Relaxed structures: Cu(111) on YOF(0001) (rhombohedral oxyfluoride structure)

The metal film is strained to fit the substrate, and the learned potential PET-MAD placed it. DFT then relaxed the substrate's upper half and the film's two nearest planes, with the rest of the film rigid.

The substrate's slab alone (16 F, 16 O and 16 Y atoms), relaxed in r2SCAN+rVV10:
48
Lattice="3.786 6.5575 0 -7.572 0 0 0 0 30.7468" pbc="T T F"
F -1.894 3.277 5.5
F 1.892 3.277 5.5
F -0.001 6.556 5.5
F 3.785 6.556 5.5
Y -5.679 1.092 6.562
Y -1.894 1.092 6.562
Y -3.787 4.37 6.562
Y -0.001 4.37 6.562
O -3.787 2.185 7.127
O -0.001 2.185 7.127
O -1.894 5.463 7.127
O 1.892 5.463 7.127
O -5.679 1.092 8.813
O -1.893 1.092 8.813
O -3.786 4.371 8.813
O 0 4.371 8.813
Y -3.786 2.185 9.375
Y 0 2.185 9.375
Y -1.893 5.464 9.375
Y 1.893 5.464 9.375
F -3.786 0 10.426
F 0 0 10.426
F -1.893 3.279 10.426
F 1.893 3.279 10.426
F -3.786 2.186 11.783
F 0 2.186 11.783
F -1.893 5.465 11.783
F 1.893 5.465 11.783
Y -1.893 3.278 12.832
Y 1.893 3.278 12.832
Y 0 6.557 12.832
Y 3.786 6.557 12.832
O -5.679 1.092 13.394
O -1.894 1.092 13.394
O -3.786 4.371 13.394
O 0 4.371 13.394
O -1.894 3.278 15.077
O 1.892 3.278 15.077
O -0.001 6.556 15.077
O 3.785 6.556 15.077
Y -5.68 1.092 15.642
Y -1.894 1.092 15.642
Y -3.787 4.371 15.642
Y -0.001 4.371 15.642
F -3.787 2.185 16.704
F -0.001 2.185 16.704
F -1.894 5.464 16.704
F 1.892 5.464 16.704

The strained film alone (36 Cu atoms), relaxed in r2SCAN+rVV10:
36
Lattice="3.786 6.5575 0 -7.572 0 0 0 0 30.7468" pbc="T T F"
Cu -5.765 0.25 18.94
Cu -3.241 0.25 18.94
Cu -0.717 0.25 18.94
Cu -4.503 2.436 18.94
Cu -1.979 2.436 18.94
Cu 0.545 2.436 18.94
Cu -3.241 4.622 18.94
Cu -0.717 4.622 18.94
Cu 1.807 4.622 18.94
Cu -5.766 1.707 20.985
Cu -3.242 1.707 20.985
Cu -0.718 1.707 20.985
Cu -4.504 3.893 20.985
Cu -1.98 3.893 20.985
Cu 0.544 3.893 20.985
Cu -3.242 6.079 20.985
Cu -0.718 6.079 20.985
Cu 1.806 6.079 20.985
Cu -4.504 0.978 23.036
Cu -1.98 0.978 23.036
Cu 0.544 0.978 23.036
Cu -3.242 3.164 23.036
Cu -0.718 3.164 23.036
Cu 1.806 3.164 23.036
Cu -1.98 5.35 23.036
Cu 0.544 5.35 23.036
Cu 3.068 5.35 23.036
Cu -5.766 0.25 25.092
Cu -3.242 0.25 25.092
Cu -0.718 0.25 25.092
Cu -4.504 2.436 25.092
Cu -1.98 2.436 25.092
Cu 0.544 2.436 25.092
Cu -3.242 4.621 25.092
Cu -0.718 4.621 25.092
Cu 1.806 4.621 25.092
